Relaxed surfaces of Ru3Ta4Pd2 (I4/mmm)

Miller indices refer to the conventional cell with roughly a = 3.0 Å, c = 31.2 Å. A slab's termination, or an adsorbate's site, needn't be the most stable one. Unless it was free, the lattice is the bulk crystal's, which may come from another functional.

A (001) slab (2 Pd, 3 Ru and 4 Ta atoms), relaxed in r2SCAN:
9
Lattice="3.0259 0 0 0 3.0259 0 0 0 28.6228" pbc="T T F"
Pd 0 0 7.481
Ta 1.513 1.513 9.214
Ru 0 0 11.055
Ta 1.513 1.513 12.618
Ru 0 0 14.311
Ta 1.513 1.513 16.004
Ru 0 0 17.568
Ta 1.513 1.513 19.409
Pd 0 0 21.142

A (001) slab with H added as an adsorbate (1 H, 8 Pd, 12 Ru and 16 Ta atoms), relaxed in r2SCAN with the first 28 atoms held:
37
Lattice="6.0518 0 0 0 6.0518 0 0 0 28.6228" pbc="T T F"
Pd 0 0 6.231
Pd 3.026 0 6.231
Pd 0 3.026 6.231
Pd 3.026 3.026 6.231
Ta 1.513 1.513 7.964
Ta 4.539 1.513 7.964
Ta 1.513 4.539 7.964
Ta 4.539 4.539 7.964
Ru 0 0 9.805
Ru 3.026 0 9.805
Ru 0 3.026 9.805
Ru 3.026 3.026 9.805
Ta 1.513 1.513 11.368
Ta 4.539 1.513 11.368
Ta 1.513 4.539 11.368
Ta 4.539 4.539 11.368
Ru 0 0 13.061
Ru 3.026 0 13.061
Ru 0 3.026 13.061
Ru 3.026 3.026 13.061
Ta 1.513 1.513 14.754
Ta 4.539 1.513 14.754
Ta 1.513 4.539 14.754
Ta 4.539 4.539 14.754
Ru 0 0 16.318
Ru 3.026 0 16.318
Ru 0 3.026 16.318
Ru 3.026 3.026 16.318
Ta 4.566 4.539 18.138
Ta 1.497 1.513 18.194
Ta 4.548 1.513 18.167
Ta 1.515 4.539 18.155
Pd 3.021 3.084 19.934
Pd 6.023 3.057 19.902
Pd 3.021 5.994 19.934
Pd 6.023 6.021 19.902
H 2.139 1.513 20.219

A (001) slab with H added as an adsorbate (1 H, 8 Pd, 12 Ru and 16 Ta atoms), relaxed in r2SCAN with the first 28 atoms held:
37
Lattice="6.0518 0 0 0 6.0518 0 0 0 28.6228" pbc="T T F"
Pd 0 0 6.231
Pd 3.026 0 6.231
Pd 0 3.026 6.231
Pd 3.026 3.026 6.231
Ta 1.513 1.513 7.964
Ta 4.539 1.513 7.964
Ta 1.513 4.539 7.964
Ta 4.539 4.539 7.964
Ru 0 0 9.805
Ru 3.026 0 9.805
Ru 0 3.026 9.805
Ru 3.026 3.026 9.805
Ta 1.513 1.513 11.368
Ta 4.539 1.513 11.368
Ta 1.513 4.539 11.368
Ta 4.539 4.539 11.368
Ru 0 0 13.061
Ru 3.026 0 13.061
Ru 0 3.026 13.061
Ru 3.026 3.026 13.061
Ta 1.513 1.513 14.754
Ta 4.539 1.513 14.754
Ta 1.513 4.539 14.754
Ta 4.539 4.539 14.754
Ru 0 0 16.318
Ru 3.026 0 16.318
Ru 0 3.026 16.318
Ru 3.026 3.026 16.318
Ta 1.52 1.52 18.187
Ta 4.537 1.512 18.156
Ta 1.512 4.537 18.156
Ta 4.53 4.53 18.164
Pd 0.003 0.003 19.925
Pd 3.03 0.008 19.908
Pd 0.008 3.03 19.908
Pd 3.042 3.042 19.9
H 1.327 1.327 20.228

A (001) slab with H added as an adsorbate (1 H, 8 Pd, 12 Ru and 16 Ta atoms), relaxed in r2SCAN with the first 28 atoms held:
37
Lattice="6.0518 0 0 0 6.0518 0 0 0 28.6228" pbc="T T F"
Pd 0 0 6.231
Pd 3.026 0 6.231
Pd 0 3.026 6.231
Pd 3.026 3.026 6.231
Ta 1.513 1.513 7.964
Ta 4.539 1.513 7.964
Ta 1.513 4.539 7.964
Ta 4.539 4.539 7.964
Ru 0 0 9.805
Ru 3.026 0 9.805
Ru 0 3.026 9.805
Ru 3.026 3.026 9.805
Ta 1.513 1.513 11.368
Ta 4.539 1.513 11.368
Ta 1.513 4.539 11.368
Ta 4.539 4.539 11.368
Ru 0 0 13.061
Ru 3.026 0 13.061
Ru 0 3.026 13.061
Ru 3.026 3.026 13.061
Ta 1.513 1.513 14.754
Ta 4.539 1.513 14.754
Ta 1.513 4.539 14.754
Ta 4.539 4.539 14.754
Ru 0 0 16.318
Ru 3.026 0 16.318
Ru 0 3.026 16.318
Ru 3.026 3.026 16.318
Ta 1.513 1.513 18.181
Ta 4.539 1.513 18.155
Ta 1.513 4.539 18.155
Ta 4.539 4.539 18.173
Pd 0.006 0.006 19.908
Pd 3.019 0.006 19.908
Pd 0.006 3.019 19.908
Pd 3.019 3.019 19.908
H 1.513 1.513 20.224

A (001) slab with CO added as an adsorbate (1 C, 1 O, 8 Pd, 12 Ru and 16 Ta atoms), relaxed in r2SCAN with the first 28 atoms held:
38
Lattice="6.0518 0 0 0 6.0518 0 0 0 28.6228" pbc="T T F"
Pd 0 0 6.231
Pd 3.026 0 6.231
Pd 0 3.026 6.231
Pd 3.026 3.026 6.231
Ta 1.513 1.513 7.964
Ta 4.539 1.513 7.964
Ta 1.513 4.539 7.964
Ta 4.539 4.539 7.964
Ru 0 0 9.805
Ru 3.026 0 9.805
Ru 0 3.026 9.805
Ru 3.026 3.026 9.805
Ta 1.513 1.513 11.368
Ta 4.539 1.513 11.368
Ta 1.513 4.539 11.368
Ta 4.539 4.539 11.368
Ru 0 0 13.061
Ru 3.026 0 13.061
Ru 0 3.026 13.061
Ru 3.026 3.026 13.061
Ta 1.513 1.513 14.754
Ta 4.539 1.513 14.754
Ta 1.513 4.539 14.754
Ta 4.539 4.539 14.754
Ru 0 0 16.318
Ru 3.026 0 16.318
Ru 0 3.026 16.318
Ru 3.026 3.026 16.318
Ta 4.539 1.513 18.144
Ta 1.513 4.539 18.144
Ta 4.539 4.539 18.109
Ta 1.513 1.513 18.34
Pd 3.131 3.131 19.929
Pd 5.946 3.131 19.93
Pd 3.131 5.947 19.929
Pd 5.946 5.947 19.93
C 1.512 1.513 20.494
O 1.512 1.513 21.692

A (001) slab with CO added as an adsorbate (1 C, 1 O, 8 Pd, 12 Ru and 16 Ta atoms), relaxed in r2SCAN with the first 28 atoms held:
38
Lattice="6.0518 0 0 0 6.0518 0 0 0 28.6228" pbc="T T F"
Pd 0 0 6.231
Pd 3.026 0 6.231
Pd 0 3.026 6.231
Pd 3.026 3.026 6.231
Ta 1.513 1.513 7.964
Ta 4.539 1.513 7.964
Ta 1.513 4.539 7.964
Ta 4.539 4.539 7.964
Ru 0 0 9.805
Ru 3.026 0 9.805
Ru 0 3.026 9.805
Ru 3.026 3.026 9.805
Ta 1.513 1.513 11.368
Ta 4.539 1.513 11.368
Ta 1.513 4.539 11.368
Ta 4.539 4.539 11.368
Ru 0 0 13.061
Ru 3.026 0 13.061
Ru 0 3.026 13.061
Ru 3.026 3.026 13.061
Ta 1.513 1.513 14.754
Ta 4.539 1.513 14.754
Ta 1.513 4.539 14.754
Ta 4.539 4.539 14.754
Ru 0 0 16.318
Ru 3.026 0 16.318
Ru 0 3.026 16.318
Ru 3.026 3.026 16.318
Ta 1.514 1.528 18.151
Ta 4.54 1.485 18.177
Ta 1.514 4.524 18.151
Ta 4.54 4.567 18.177
Pd 3.041 3.026 19.893
Pd 6.04 3.026 19.893
Pd 0.118 0 19.972
Pd 2.91 0 19.971
C 1.513 0 21.568
O 1.514 0 22.719

A (001) slab with CO added as an adsorbate (1 C, 1 O, 8 Pd, 12 Ru and 16 Ta atoms), relaxed in r2SCAN with the first 28 atoms held:
38
Lattice="6.0518 0 0 0 6.0518 0 0 0 28.6228" pbc="T T F"
Pd 0 0 6.231
Pd 3.026 0 6.231
Pd 0 3.026 6.231
Pd 3.026 3.026 6.231
Ta 1.513 1.513 7.964
Ta 4.539 1.513 7.964
Ta 1.513 4.539 7.964
Ta 4.539 4.539 7.964
Ru 0 0 9.805
Ru 3.026 0 9.805
Ru 0 3.026 9.805
Ru 3.026 3.026 9.805
Ta 1.513 1.513 11.368
Ta 4.539 1.513 11.368
Ta 1.513 4.539 11.368
Ta 4.539 4.539 11.368
Ru 0 0 13.061
Ru 3.026 0 13.061
Ru 0 3.026 13.061
Ru 3.026 3.026 13.061
Ta 1.513 1.513 14.754
Ta 4.539 1.513 14.754
Ta 1.513 4.539 14.754
Ta 4.539 4.539 14.754
Ru 0 0 16.318
Ru 3.026 0 16.318
Ru 0 3.026 16.318
Ru 3.026 3.026 16.318
Ta 1.487 1.494 18.171
Ta 4.561 1.509 18.168
Ta 1.51 4.558 18.167
Ta 4.551 4.554 18.169
Pd 3.046 0.011 19.908
Pd 3.023 3.023 19.885
Pd 0.005 3.058 19.916
Pd 0.024 0.024 20.074
C 5.62 5.403 21.891
O 5.345 5.032 22.934
